Relaxed structures from a DFT study of interstitial H near the interface of amorphous HfO2 on amorphous Al2O3

They can include metastable forms and reference structures, such as a clean host or a free molecule. Learned potentials proposed many of the starting structures, and made any amorphous part.

A periodic cell (Al104HHf80O316, charge +1), relaxed in HSE06:
501
Lattice="11 11 0 -11 11 0 0 0 23.3476" pbc="T T T"
Al 3.295 7.225 0.025
O 0.76 4.549 0.144
O 0.757 15.574 0.124
Hf 0.028 6.592 0.241
Hf 0.002 17.585 0.22
Hf 1.24 20.593 0.238
Hf 1.173 9.557 0.342
O -8.618 11.297 0.336
Hf -6.256 13.286 0.435
Hf 4.71 13.32 0.439
O -1.331 3.069 0.505
O 3.758 5.528 0.545
O 2.4 11.213 0.519
O -1.311 14.09 0.53
O 3.882 16.456 0.489
O 6.915 7.206 0.649
O -3.943 7.25 0.62
Hf -2.818 12.844 0.794
Hf 8.174 12.814 0.784
Hf -6.529 10.056 0.973
Hf 4.457 10.059 0.986
Hf -2.998 8.945 1.091
Hf 7.924 8.895 1.08
O -1.278 18.985 1.138
O 1.693 7.658 1.166
O -1.031 8.213 1.151
O -6.644 7.84 1.358
O 4.366 7.896 1.361
O 1.305 18.818 1.403
O 8.628 10.942 1.46
O -2.47 10.973 1.464
O 1.032 2.022 1.649
O -3.526 4.994 1.607
O -3.5 15.985 1.603
O 0.989 12.975 1.68
Hf 5.344 5.874 1.849
O 6.253 9.889 1.823
Hf -5.597 5.778 1.905
O -4.769 9.812 1.866
H 10.446 10.587 1.925
O -5.94 14.737 1.947
O -0.826 5.659 2.017
O -6.638 12.032 1.952
O 4.376 12.16 1.991
O 5.086 14.747 1.986
O -0.707 16.706 2.093
O 0.264 21.085 2.118
Hf 0.062 3.832 2.153
Hf 0.088 14.802 2.165
O -8.085 9.891 2.307
O 0.793 9.919 2.319
O 3.346 9.972 2.65
O 7.064 12.735 2.588
O -3.99 12.759 2.565
Hf -8.644 11.861 2.724
Hf 2.344 11.782 2.771
Hf 2.902 18.93 3.036
Hf -0.334 19.058 3.001
O 1.621 4.438 3.082
Hf 2.87 8.021 3.076
Hf -0.373 8.39 3.132
O 8.358 8.999 3.141
O 1.68 15.371 3.058
O -2.59 9.048 3.164
O 3.871 6.294 3.305
O 3.93 17.239 3.328
Hf -2.565 5.267 3.367
Hf -3.619 10.919 3.392
Hf 7.381 10.874 3.384
Hf -2.598 16.247 3.361
O -1.444 3.488 3.528
O -4.391 6.464 3.517
O -1.449 14.496 3.535
O -4.426 17.451 3.52
O 1.142 7.251 3.708
Hf 5.322 13.629 3.695
Hf -5.651 13.692 3.694
O 1.282 18.085 3.819
O -7.485 12.868 4.096
O -1.588 6.98 4.18
O 3.511 12.827 4.157
O -1.593 17.93 4.172
O -3.892 3.94 4.335
O -3.901 14.944 4.344
O 9.001 11.528 4.444
O -9.71 11.822 4.402
O -2.01 11.585 4.461
O 1.274 11.886 4.461
Hf 2.627 5.165 4.622
O 4.529 15.223 4.64
O -6.461 15.271 4.618
Hf 2.602 16.157 4.631
Hf 7.466 7.933 4.74
O -7.627 8.75 4.729
Hf -3.52 7.939 4.754
O 6.371 9.746 4.762
O -4.578 9.778 4.799
O -0.178 20.069 4.8
O 3.254 8.532 4.947
O -0.258 9.182 4.972
Hf 8.435 13.476 5.04
O -4.504 12.549 5.124
O 6.494 12.525 5.137
Hf -2.57 13.509 5.082
Hf 10.793 10.995 5.422
Hf -0.215 11.117 5.494
O 1.931 3.508 5.572
O 1.917 14.513 5.598
Hf -5.282 5.561 5.651
O -3.242 6.026 5.737
Hf -5.282 16.579 5.687
O -3.245 17.031 5.743
O -5.221 7.596 5.876
O 5.796 7.599 5.919
O 1.338 6.055 6.042
Hf -6.321 9.303 6.034
Hf 4.651 9.283 6.045
O -0.701 2.016 6.139
O -0.925 5.074 6.105
Hf -0.464 7.183 6.07
O -6.795 11.292 6.074
O 4.198 11.263 6.108
Hf -8.368 12.618 6.09
Hf 2.651 12.633 6.122
O -0.937 16.082 6.132
O 1.327 17.017 6.111
Hf -0.449 18.183 6.071
O -0.715 13.082 6.197
O -2.365 19.608 6.185
O -2.401 8.575 6.252
O 3.806 16.941 6.424
O 3.816 5.893 6.472
O -9.57 10.987 6.778
O 1.419 11.022 6.834
O -2.864 3.147 6.893
O -2.893 14.179 6.926
Hf 0.656 4.129 7.01
O -6.629 13.826 7
O 4.373 13.799 7.024
Hf 0.645 15.127 7.042
Hf 5.681 12.223 7.206
Hf -5.339 12.251 7.205
O 0.913 8.217 7.304
O 0.936 19.208 7.288
O -1.097 10.628 7.41
O 9.938 10.577 7.361
O -4.718 4.988 7.511
Hf -2.553 5.086 7.466
O -3.262 11.826 7.505
O 7.768 11.791 7.506
O -4.71 16.02 7.548
Hf -2.556 16.116 7.492
Hf -3.07 9.836 7.574
Hf 7.947 9.809 7.567
Hf 2.538 6.968 7.665
O -5.113 10.127 7.696
O 5.907 10.109 7.697
Hf 2.55 17.938 7.694
O 1.61 2.398 7.815
O -7.311 8.703 7.807
O 3.704 8.694 7.847
O -1.396 17.934 7.848
O -1.378 6.887 7.85
O 1.614 13.42 7.851
Hf -1.525 1.773 8.052
Hf -1.57 12.798 8.106
O -0.907 3.788 8.396
O 1.531 5.314 8.388
Hf 0.642 9.941 8.371
O -0.926 14.804 8.432
O 1.51 16.318 8.439
Hf 0.673 20.936 8.354
Hf -6.105 15.033 8.646
O -7.115 11.788 8.662
O 3.886 11.777 8.693
Hf 4.919 15.008 8.656
O 6.032 13.326 8.946
O -4.991 13.354 8.944
O 0.01 0.784 9.349
O 4.134 5.892 9.329
O 4.141 16.878 9.303
O -2.62 9.223 9.357
O 8.404 9.23 9.364
Hf -6.71 9.921 9.415
Hf 4.287 9.911 9.436
O -0.007 11.806 9.38
O -2.614 5.456 9.515
O -2.601 16.486 9.539
Hf 2.226 12.644 9.631
Hf -8.768 12.654 9.612
O 3.189 3.507 9.676
O -8.855 10.339 9.736
O 2.122 10.332 9.749
O 3.206 14.497 9.69
Hf -1.576 7.314 9.852
O 2.197 7.296 9.897
O -0.021 8.682 9.913
Hf -1.555 18.327 9.864
O 2.267 18.295 9.929
O 0.023 19.67 9.901
O -2.086 2.161 9.972
O 5.799 8.447 10.026
O -5.215 8.451 10.008
O -2.122 13.181 10.009
Hf 2.197 5.235 10.288
Hf 2.218 16.206 10.31
O -5.149 10.935 10.43
Hf -1.413 4.04 10.511
O 5.846 10.922 10.453
Hf -1.407 15.059 10.538
O 0.789 3.802 10.56
O 0.799 14.793 10.581
O -5.383 14.977 10.803
O 5.626 14.964 10.789
Hf -6.466 7.136 10.867
Hf 4.563 7.122 10.887
Hf -5.398 12.883 10.889
Hf 5.593 12.868 10.891
O -0.492 6.041 11.009
O -0.478 17.045 11.023
Hf -3.75 9.595 11.064
Hf 7.262 9.593 11.067
O 3.625 8.924 11.223
O -7.361 8.955 11.232
O -7.285 12.496 11.247
Hf -0.802 0.847 11.286
Hf 1.51 8.87 11.342
Hf -0.805 11.846 11.311
O 3.707 12.492 11.263
Hf 1.529 19.886 11.352
O -2.636 7.853 11.48
O -2.614 18.86 11.492
O 1.287 1.451 11.571
O 1.282 12.447 11.598
O -2.753 11.265 11.767
O 8.252 11.271 11.757
O -2.755 4.42 12.038
O 3.203 5.959 12.004
O -4.862 6.478 12.015
O 6.156 6.478 12.031
O 3.218 16.948 12.017
O -0.832 2.699 12.105
Al -4.483 4.737 12.052
O -0.009 10.111 12.107
O -0.831 13.705 12.124
O -2.753 15.427 12.056
Al -4.481 15.732 12.071
O -0.006 21.112 12.095
Al 0.87 3.177 12.224
Al 0.872 14.173 12.244
Al -8.263 12.209 12.729
Al 2.736 12.207 12.746
O -4.529 13.072 12.706
O 6.47 13.063 12.702
Al -0.267 6.26 12.765
O 1.102 7.436 12.82
Al -0.254 17.267 12.778
O 1.117 18.442 12.824
Al -3.522 7.312 12.963
O -4.165 9.077 12.99
O 6.848 9.076 12.995
Al -3.503 18.314 12.975
O 0.634 4.768 13.106
O 0.642 15.772 13.119
O -8.873 10.463 13.225
O 2.127 10.463 13.235
Al -2.881 12.319 13.332
Al 8.121 12.312 13.323
O 2.229 2.901 13.362
O 2.238 13.907 13.376
O -1.944 6.322 13.557
Al 2.726 6.606 13.625
O -6.752 11.643 13.645
O 4.253 11.639 13.648
O -1.932 17.324 13.57
Al 2.736 17.604 13.633
O -1.173 11.73 13.674
O 9.828 11.728 13.664
O -4.43 4.574 13.844
Al 0.339 10.666 13.875
O -4.425 15.576 13.862
Al 0.334 21.663 13.87
Al -2.64 4.526 13.963
O -7.469 8.195 13.999
O 3.525 8.192 13.998
Al -2.634 15.532 13.981
Al -5.373 12.535 14.199
Al 5.632 12.531 14.198
O -2.373 2.793 14.285
Al -7.423 10.021 14.268
Al 3.576 10.019 14.27
O -2.371 13.798 14.297
O 4.364 5.856 14.471
O -3.982 11.456 14.522
O 7.021 11.451 14.521
O 4.363 16.856 14.483
Al 1.507 4.084 14.677
O -4.258 7.297 14.729
O 6.743 7.298 14.736
Al -4.174 9.689 14.658
Al 6.822 9.684 14.663
Al 1.51 15.092 14.688
O 0.855 1.191 14.893
Al -0.786 2.105 14.905
O 0.859 12.202 14.89
Al -0.782 13.114 14.911
Al -6.117 7.524 15.012
Al 4.878 7.521 15.013
O 1.939 5.834 15.07
Al -5.63 15.598 15.126
Al 5.378 15.597 15.122
O 1.937 16.843 15.083
O -0.188 9.634 15.212
O -0.193 20.627 15.205
O -0.178 3.798 15.344
O -5.83 9.497 15.29
O 5.163 9.491 15.286
O -5.779 13.785 15.399
O 5.227 13.782 15.4
O -0.176 14.81 15.361
O -2.78 9.164 15.61
O 8.212 9.161 15.624
O -2.587 5.188 15.787
O -7.922 10.827 15.785
O 3.078 10.837 15.781
O -2.586 16.193 15.803
Al -2.795 7.284 15.861
Al -2.807 18.286 15.886
O 2.393 3.197 15.986
Al -8.819 12.351 16.038
Al 2.18 12.36 16.04
O 2.394 14.207 15.996
O -1.028 7.068 16.191
O -1.036 18.072 16.213
Al -1.685 10.41 16.339
Al 9.305 10.406 16.346
O -1.355 12.207 16.317
O 9.63 12.2 16.31
Al -0.766 5.173 16.427
Al 0.037 8.448 16.499
Al -0.764 16.185 16.45
Al 0.037 19.451 16.5
O -6.699 7.338 16.674
O 4.285 7.321 16.672
Al 2.264 6.261 16.804
Al 2.262 17.266 16.814
O -5.173 15.873 16.877
O 5.84 15.883 16.868
Al -6.664 10.317 17.009
Al 4.32 10.322 17.01
O 1.609 7.926 17.149
Al -5.496 13.4 17.173
Al 5.504 13.394 17.173
O 1.611 18.932 17.154
Al -3.377 4.668 17.329
O 0.709 5.51 17.349
Al -3.391 15.675 17.332
O -5.688 11.723 17.375
O 5.318 11.714 17.386
O -3.754 13.857 17.373
O 7.243 13.852 17.377
O 0.71 16.529 17.381
O -3.638 7.153 17.461
O -3.669 18.142 17.474
O -0.661 9.698 17.627
O -2.994 10.986 17.583
O 8 10.977 17.599
Al -2.486 12.659 17.554
Al 8.509 12.651 17.556
O -0.659 20.7 17.626
O -8.541 12.561 17.75
Al 2.513 3.4 17.777
Al -5.378 7.62 17.784
Al 5.59 7.613 17.802
O 2.464 12.563 17.75
Al 2.527 14.398 17.787
O -1.43 4.38 17.932
O 3.171 5.173 17.892
O 3.172 16.188 17.907
O -5.49 9.332 18.019
O 5.481 9.327 18.005
O -1.414 15.393 17.955
O -8.052 10.087 18.212
O 2.931 10.094 18.202
Al 4.877 4.978 18.444
O -6.612 14.166 18.415
O 4.39 14.175 18.397
Al 4.884 15.985 18.43
Al 2.094 8.676 18.677
Al -4.153 10.283 18.66
Al 6.806 10.288 18.654
Al 2.095 19.679 18.682
O 1.145 3.564 18.947
Al 0.132 5.076 19.027
O 1.161 14.564 18.964
O -1.858 2.037 19.126
O -3.389 5.134 19.074
O -5.674 6.585 19.142
O -1.859 13.051 19.126
O -3.396 16.131 19.071
Al 0.142 16.055 19.05
O 5.288 6.579 19.168
Al -2.971 6.989 19.232
Al -0.322 10.391 19.228
Al -8.34 11.534 19.249
Al -0.333 21.39 19.23
Al 2.663 11.533 19.252
Al -3.024 17.981 19.261
O -1.251 6.862 19.471
O -3.335 8.89 19.451
O 7.577 8.87 19.464
O -1.305 17.912 19.519
Al -2.19 3.83 19.572
O -10.171 11.649 19.561
O 0.838 11.652 19.564
Al -2.192 14.841 19.575
O 0.661 9.002 19.671
O 0.66 20.003 19.672
O 3.04 7.951 19.941
O 1.113 6.267 19.972
O 3.027 18.936 19.956
O 6.668 11.444 20.075
O -4.297 11.452 20.071
O 1.073 17.253 20.057
Al 0.969 2.329 20.187
Al 0.981 13.325 20.206
O 5.329 15.447 20.248
O -8.276 13.019 20.294
O 2.735 13.028 20.288
O -5.659 15.44 20.263
Al -0.004 7.567 20.448
O 9.395 10.747 20.37
O -1.566 10.778 20.39
Al -7.047 14.236 20.399
Al 3.949 14.254 20.409
O -0.753 4.225 20.548
O -7.229 10.683 20.53
O 3.749 10.684 20.538
Al -2.733 12.285 20.516
Al 8.244 12.264 20.506
Al -0.03 18.587 20.459
O -0.756 15.229 20.557
Al 2.686 6.35 20.78
O -3.181 14.037 20.834
O 7.817 14.02 20.825
Al 2.667 17.348 20.814
Al -5.208 6.089 20.906
Al 5.696 6.102 20.977
O -3.703 7.022 20.953
O -3.771 17.998 20.989
O 2.986 4.579 21.13
Al -7.004 8.937 21.084
Al 3.947 8.93 21.136
Al 7.182 8.737 21.164
Al -3.738 8.756 21.155
Al -5.708 11.327 21.23
Al 5.26 11.334 21.249
O 2.965 15.589 21.162
O -5.953 13.264 21.441
O 5.044 13.284 21.439
O -5.328 9.404 21.459
O 5.621 9.413 21.522
O -6.593 6.991 21.646
Al -4.621 14.505 21.616
Al 6.391 14.494 21.629
O 4.309 7.005 21.713
O 0.497 2.455 21.915
O 0.488 13.443 21.924
Al -1.482 10.626 22.135
Al 9.449 10.568 22.116
O 0.021 8.101 22.157
O 0.067 19.11 22.171
O -4.545 5.112 22.343
O -2.519 12.033 22.299
O 8.429 11.988 22.289
Al -0.633 3.9 22.357
O 1.937 6.405 22.432
O -2.66 9.331 22.442
O 8.286 9.276 22.433
Al -0.63 14.887 22.361
O -4.623 16.099 22.395
O 2.041 17.473 22.553
O -1.565 5.549 22.734
O -7.815 8.967 22.771
O 3.099 9.014 22.779
O -1.598 16.536 22.752
O -0.015 21.847 22.816
Al 2.526 4.656 22.904
O 0.042 10.969 22.885
Al 2.53 15.62 22.938
O -5.789 11.381 23.014
O 5.158 11.429 23.028
O 2.903 2.917 23.249
Al 3.579 18.151 23.242
Al 1.462 1.757 23.254
Al -3.227 5.737 23.342
Al 1.364 12.619 23.295
O -4.357 13.739 23.28
O 6.637 13.752 23.296
O 2.836 13.86 23.263
Al -3.269 16.741 23.342

A periodic cell (Al104HHf80O316, net moment 1 μB), relaxed in HSE06:
501
Lattice="11 11 0 -11 11 0 0 0 23.3476" pbc="T T T"
Al -3.232 5.741 -0.001
Al 3.291 7.203 0.027
Al -3.263 16.748 -0.001
O 0.769 15.629 0.12
O 0.751 4.541 0.154
Hf 0.026 6.58 0.251
Hf 1.177 9.55 0.328
Hf -0.013 17.639 0.297
O -8.584 11.198 0.362
Hf -6.283 13.294 0.412
Hf 4.699 13.309 0.438
O -1.338 3.071 0.511
O 3.751 5.504 0.541
O 2.404 11.212 0.505
O -1.299 14.088 0.523
O 3.914 16.466 0.474
O 6.931 7.228 0.632
O -3.945 7.261 0.607
Hf 8.155 12.834 0.803
Hf -2.82 12.854 0.792
Hf 4.449 10.048 0.985
Hf -6.555 10.091 1.022
Hf 7.917 8.921 1.106
Hf -3.005 8.956 1.086
O 1.694 7.657 1.164
O -1.04 8.199 1.153
O -1.291 19.023 1.23
O -6.653 7.846 1.407
O 4.363 7.884 1.354
O 1.252 19.029 1.373
O -2.457 10.98 1.453
O 8.578 10.964 1.468
O -3.541 5 1.612
O -3.53 15.994 1.603
O 1.005 1.973 1.658
O 0.993 12.971 1.676
Hf 5.35 5.862 1.848
Hf -5.622 5.772 1.945
O -4.757 9.834 1.862
O 6.227 9.877 1.853
O -5.941 14.748 1.934
O -0.827 5.637 2.022
O -6.644 12.095 1.952
O 4.365 12.148 1.989
O 5.06 14.743 1.986
O -0.796 16.627 2.061
Hf 0.07 3.805 2.151
Hf 0.071 14.792 2.171
O 0.781 9.927 2.302
H 10.476 10.78 2.297
O -7.923 9.961 2.551
O 3.331 9.961 2.642
O -3.972 12.763 2.569
O 7.032 12.756 2.595
Hf 2.334 11.772 2.764
Hf -8.638 11.863 2.772
O 0.107 21.348 2.894
O 1.621 4.41 3.097
Hf 2.865 8.01 3.077
Hf -0.383 8.404 3.127
O 1.657 15.402 3.063
Hf 2.871 18.968 3.053
Hf -0.359 19.264 3.077
O 8.347 9.05 3.184
O -2.59 9.053 3.163
O 3.866 6.289 3.3
Hf -2.574 16.267 3.345
O 3.884 17.242 3.329
Hf -2.559 5.265 3.363
Hf -3.624 10.92 3.393
Hf 7.332 10.892 3.408
O -1.455 3.478 3.521
O -4.402 6.464 3.531
O -1.449 14.482 3.541
O -4.423 17.455 3.514
O 1.127 7.257 3.7
Hf 5.309 13.628 3.696
Hf -5.639 13.695 3.672
O 1.206 18.166 3.761
O -7.437 12.869 4.123
O -1.592 6.984 4.173
O 3.499 12.824 4.152
O -1.597 17.971 4.158
O -3.901 3.949 4.339
O -3.895 14.945 4.342
O 8.949 11.539 4.466
O -2.009 11.582 4.464
O 1.268 11.873 4.459
O -9.646 11.987 4.495
Hf 2.64 5.156 4.626
O 4.534 15.231 4.63
O -6.451 15.275 4.606
Hf 2.612 16.142 4.635
Hf 7.457 7.931 4.748
Hf -3.521 7.939 4.754
O -7.68 8.596 4.849
O 6.338 9.745 4.774
O -4.602 9.761 4.779
O 3.243 8.529 4.949
O -0.256 9.181 4.976
Hf 8.426 13.482 5.043
O -0.201 20.005 5.03
O -4.496 12.537 5.118
O 6.471 12.526 5.135
Hf -2.573 13.513 5.077
Hf 10.81 11.009 5.292
Hf -0.222 11.116 5.498
O 1.966 3.526 5.607
O 1.915 14.498 5.592
Hf -5.267 5.554 5.66
O -3.229 6.025 5.738
Hf -5.27 16.564 5.683
O -3.238 17.022 5.739
O -5.206 7.586 5.9
O 5.772 7.579 5.902
O 1.349 6.064 6.041
Hf -6.33 9.284 6.039
Hf 4.646 9.274 6.046
O -0.71 2.017 6.114
O -0.91 5.083 6.102
Hf -0.451 7.187 6.064
O -6.792 11.271 6.081
O 4.187 11.256 6.109
Hf -8.362 12.616 6.104
Hf 2.644 12.621 6.119
O -0.936 16.053 6.122
O 1.342 17.015 6.084
Hf -0.434 18.17 6.08
O -2.403 8.585 6.246
O 8.563 8.575 6.238
O -0.71 13.079 6.203
O 3.821 5.875 6.48
O 3.826 16.884 6.459
O -9.575 10.966 6.747
O 1.417 11.017 6.835
O -2.857 3.161 6.889
O -2.895 14.168 6.931
Hf 0.664 4.136 7.013
O -6.601 13.831 7.001
O 4.364 13.798 7.011
Hf 0.645 15.116 7.034
Hf -5.332 12.245 7.194
Hf 5.671 12.221 7.206
O 0.923 8.215 7.309
O 9.923 10.601 7.323
O 0.952 19.168 7.337
O -1.095 10.624 7.417
O -4.7 4.986 7.521
Hf -2.539 5.09 7.467
O -3.26 11.816 7.507
O 7.753 11.818 7.503
Hf -2.551 16.11 7.489
Hf -3.07 9.829 7.582
Hf 7.951 9.833 7.576
O -4.7 16.021 7.554
Hf 2.551 6.96 7.664
O -5.109 10.119 7.701
O 5.899 10.115 7.703
Hf 2.569 17.928 7.696
O 1.595 2.39 7.821
O -1.372 6.898 7.848
O -7.289 8.684 7.83
O 3.706 8.689 7.856
O 1.615 13.413 7.851
O -1.386 17.91 7.857
Hf -1.513 1.762 8.024
Hf -1.571 12.794 8.105
Hf 0.655 20.939 8.301
O -0.9 3.79 8.39
O 1.525 5.325 8.398
Hf 0.646 9.936 8.373
O -0.924 14.798 8.433
O 1.516 16.308 8.429
Hf -6.094 15.026 8.643
Hf 4.906 15.016 8.633
O -7.121 11.789 8.655
O 3.883 11.782 8.696
O -4.987 13.342 8.948
O 6.017 13.338 8.938
O 0.003 0.776 9.341
O 4.136 5.886 9.327
O 4.136 16.88 9.303
O -2.612 9.222 9.366
O 8.407 9.239 9.37
Hf -6.714 9.924 9.413
Hf 4.289 9.918 9.437
O -0.005 11.805 9.384
O -2.604 5.46 9.515
O -2.604 16.477 9.54
Hf -8.776 12.643 9.608
Hf 2.219 12.644 9.633
O 3.191 3.501 9.668
O -8.869 10.332 9.711
O 3.207 14.493 9.694
O 2.124 10.333 9.752
Hf -1.569 7.312 9.855
O 2.225 7.295 9.919
O -0.008 8.674 9.917
Hf -1.556 18.329 9.86
O 2.261 18.284 9.936
O 0.012 19.671 9.894
O -2.081 2.16 9.956
O -5.215 8.451 10.017
O 5.795 8.45 10.029
O -2.12 13.177 10.011
Hf 2.207 5.225 10.289
Hf 2.213 16.202 10.307
O -5.151 10.933 10.434
Hf -1.411 4.032 10.501
O 5.849 10.931 10.451
Hf -1.411 15.059 10.534
O 0.792 3.799 10.562
O 0.797 14.785 10.577
O -5.385 14.972 10.803
O 5.625 14.972 10.783
Hf -6.475 7.139 10.866
Hf 4.547 7.128 10.883
Hf -5.403 12.879 10.889
Hf 5.581 12.88 10.881
O -0.486 6.04 11.01
O -0.479 17.041 11.018
Hf -3.751 9.592 11.065
Hf 7.259 9.595 11.066
O 3.629 8.938 11.233
O -7.373 8.959 11.222
O -7.29 12.487 11.245
Hf -0.806 0.842 11.271
Hf 1.516 8.874 11.35
Hf -0.808 11.847 11.311
O 3.701 12.486 11.268
Hf 1.514 19.885 11.324
O -2.632 7.851 11.482
O -2.621 18.859 11.49
O 1.282 1.447 11.568
O 1.277 12.445 11.605
O -2.755 11.265 11.769
O 8.252 11.272 11.755
O -2.752 4.423 12.031
Al -4.48 4.744 12.042
O 3.207 5.948 12.013
O -4.864 6.484 12.012
O 6.146 6.481 12.029
O 3.216 16.943 12.017
O -0.837 2.693 12.097
O -0.013 10.109 12.108
O -0.835 13.705 12.128
O -2.758 15.425 12.053
Al -4.486 15.737 12.065
O -0.012 21.111 12.094
Al 0.863 3.172 12.224
Al 0.868 14.173 12.243
Al -8.267 12.205 12.727
O -4.532 13.069 12.707
O 6.462 13.064 12.693
Al -0.263 6.257 12.765
O 1.106 7.433 12.825
Al 2.731 12.207 12.751
Al -0.255 17.268 12.772
O 1.114 18.444 12.817
Al -3.523 7.312 12.961
O -4.163 9.078 12.992
O 6.846 9.079 12.996
Al -3.509 18.316 12.972
O 0.628 4.761 13.111
O 0.64 15.773 13.114
O -8.88 10.472 13.229
O 2.125 10.456 13.23
Al -2.885 12.319 13.331
Al 8.119 12.316 13.315
O 2.223 2.895 13.363
O 2.237 13.911 13.372
O -1.942 6.324 13.56
Al 2.729 6.602 13.631
O -6.755 11.644 13.646
O -1.934 17.323 13.563
Al 2.729 17.61 13.627
O 4.24 11.644 13.666
O -1.178 11.727 13.677
O 9.823 11.728 13.668
O -4.425 4.587 13.835
Al 0.337 10.664 13.872
O -4.429 15.578 13.857
Al 0.329 21.665 13.867
Al -2.637 4.529 13.955
O -7.472 8.199 13.994
O 3.526 8.19 14.003
Al -2.638 15.533 13.972
Al -5.375 12.533 14.201
Al 5.627 12.538 14.195
O -2.375 2.798 14.278
Al -7.43 10.024 14.266
Al 3.57 10.017 14.275
O -2.375 13.799 14.297
O 4.362 5.859 14.485
O -3.982 11.456 14.524
O 7.018 11.458 14.515
O 4.36 16.865 14.479
Al 1.504 4.077 14.679
O -4.256 7.297 14.727
O 6.742 7.299 14.735
Al -4.17 9.689 14.659
Al 6.821 9.694 14.661
Al 1.509 15.089 14.684
O 0.848 1.191 14.901
Al -0.792 2.103 14.907
O 0.862 12.202 14.879
Al -0.783 13.114 14.906
Al -6.117 7.53 15.007
Al 4.881 7.525 15.019
O 1.936 5.828 15.074
Al -5.627 15.6 15.128
Al 5.382 15.611 15.111
O 1.932 16.841 15.078
O -0.184 9.634 15.213
O -0.198 20.631 15.208
O -0.181 3.794 15.348
O -5.828 9.499 15.286
O 5.164 9.495 15.29
O -5.781 13.788 15.396
O 5.228 13.804 15.38
O -0.178 14.811 15.353
O -2.773 9.161 15.607
O 8.208 9.168 15.623
O -2.586 5.189 15.785
Al -2.785 7.277 15.849
O -7.926 10.819 15.786
O 3.057 10.814 15.789
O -2.593 16.197 15.794
Al -2.811 18.292 15.885
O 2.39 3.194 15.99
Al -8.821 12.345 16.04
Al 2.176 12.349 16.043
O 2.387 14.2 15.995
O -1.019 7.065 16.19
O -1.04 18.076 16.206
Al -1.679 10.41 16.337
Al 9.303 10.412 16.345
O -1.343 12.209 16.316
O 9.615 12.206 16.31
Al -0.767 5.167 16.431
Al -0.776 16.181 16.442
Al 0.043 8.448 16.502
Al 0.03 19.456 16.504
O 4.298 7.341 16.681
O -6.683 7.353 16.67
Al 2.252 6.251 16.811
Al 2.235 17.259 16.81
O -5.164 15.876 16.874
O 5.839 15.885 16.862
Al -6.66 10.303 17.006
Al 4.328 10.322 17.009
O 1.607 18.93 17.148
O 1.612 7.921 17.154
Al -5.501 13.394 17.169
Al 5.495 13.414 17.155
Al -3.378 4.672 17.331
O 5.288 11.74 17.328
Al -3.381 15.65 17.323
O 0.705 5.502 17.357
O -5.699 11.719 17.355
O -3.758 13.843 17.366
O 7.237 13.856 17.379
O 0.688 16.53 17.382
O -3.62 7.144 17.454
O -3.664 18.165 17.478
O -0.653 9.702 17.628
O -2.989 10.989 17.571
O 7.997 10.976 17.606
Al -2.477 12.661 17.552
Al 8.499 12.653 17.562
O -0.667 20.71 17.63
Al 2.513 3.395 17.784
Al -5.36 7.619 17.774
Al 5.598 7.628 17.808
O -8.539 12.556 17.75
O 2.442 12.558 17.754
Al 2.518 14.394 17.787
O -1.438 4.373 17.93
O 3.177 5.174 17.892
O -1.439 15.365 17.928
O 3.159 16.193 17.892
O -5.469 9.332 18.022
O 5.506 9.345 18.025
O -8.05 10.075 18.209
O 2.945 10.092 18.214
Al 4.888 4.982 18.443
O -6.606 14.168 18.411
O 4.375 14.181 18.381
Al 4.867 15.988 18.416
Al 2.105 8.673 18.68
Al -4.13 10.278 18.664
Al 6.855 10.256 18.69
Al 2.094 19.669 18.683
O 1.141 3.558 18.954
Al 0.129 5.076 19.04
O 1.15 14.576 18.963
O -1.853 2.03 19.129
O -3.386 5.135 19.079
O -5.663 6.579 19.124
O -1.848 13.051 19.124
O -3.405 16.122 19.058
Al 0.126 16.075 19.058
O 5.302 6.586 19.169
Al -2.941 6.987 19.218
Al -0.315 10.39 19.233
Al -8.321 11.526 19.247
Al -0.328 21.382 19.245
Al 2.664 11.537 19.259
Al -3.014 17.96 19.251
O -3.275 8.892 19.427
O -1.222 6.844 19.463
O 7.648 8.862 19.489
O -1.282 17.822 19.452
Al -2.192 3.825 19.574
O -10.153 11.63 19.566
O 0.841 11.652 19.58
Al -2.194 14.839 19.57
O 0.633 19.959 19.644
O 0.667 8.998 19.671
O 3.046 7.944 19.946
O 3.05 18.942 19.948
O 1.128 6.259 19.975
O 6.687 11.433 20.084
O -4.278 11.471 20.051
O 1.091 17.249 20.07
Al 0.982 2.315 20.195
Al 0.972 13.336 20.207
O 5.316 15.443 20.238
O -8.264 13.015 20.283
O 2.73 13.042 20.287
O -5.661 15.447 20.261
O -1.557 10.784 20.395
O 9.432 10.761 20.42
Al -7.039 14.233 20.396
Al 3.934 14.272 20.432
Al -0.059 18.546 20.432
Al 0.015 7.56 20.453
O -7.19 10.692 20.507
O 3.753 10.685 20.547
Al -2.724 12.292 20.515
Al 8.26 12.263 20.521
O -0.761 4.229 20.555
O -0.763 15.238 20.553
Al 2.695 6.335 20.793
O -3.183 14.041 20.826
O 7.806 14.011 20.814
Al 2.678 17.381 20.839
Al -5.175 6.082 20.874
O -3.677 7.028 20.927
Al 5.707 6.105 20.978
Al -6.939 8.945 21.042
O -3.75 17.993 20.984
O 2.987 4.562 21.139
Al -3.686 8.758 21.132
Al 3.958 8.922 21.136
Al 7.22 8.732 21.19
Al -5.678 11.329 21.233
Al 5.27 11.326 21.249
O 2.958 15.617 21.193
O -5.266 9.424 21.382
O -5.943 13.265 21.434
O 5.035 13.283 21.441
O 5.64 9.399 21.499
O -6.551 6.982 21.62
Al -4.615 14.508 21.622
Al 6.387 14.49 21.627
O 4.313 6.995 21.715
O 0.485 2.436 21.913
O 0.491 13.469 21.926
Al -1.475 10.643 22.142
O -0.09 19.049 22.13
O 0.038 8.102 22.161
Al 9.481 10.612 22.179
O -4.515 5.113 22.31
O -2.52 12.04 22.295
O 8.436 12.016 22.306
Al -0.629 3.887 22.363
O 1.933 6.385 22.437
O -2.633 9.33 22.438
Al -0.623 14.931 22.37
O -4.615 16.106 22.391
O 8.299 9.313 22.465
O 2.073 17.59 22.587
O -1.565 5.551 22.742
O -7.609 8.983 22.769
O 3.104 9.003 22.775
O -1.597 16.548 22.764
Al 2.513 4.61 22.911
O 0.057 10.983 22.878
O 0.008 21.94 22.938
O -5.783 11.381 23.021
O 5.171 11.416 23.029
Al 2.534 15.645 22.962
Hf 1.344 20.487 23.149
O 2.853 2.858 23.248
Al 3.677 18.168 23.236
Al 1.373 1.6 23.267
Al 1.354 12.617 23.289
O -4.36 13.746 23.28
O 6.62 13.763 23.299
O 2.833 13.876 23.271
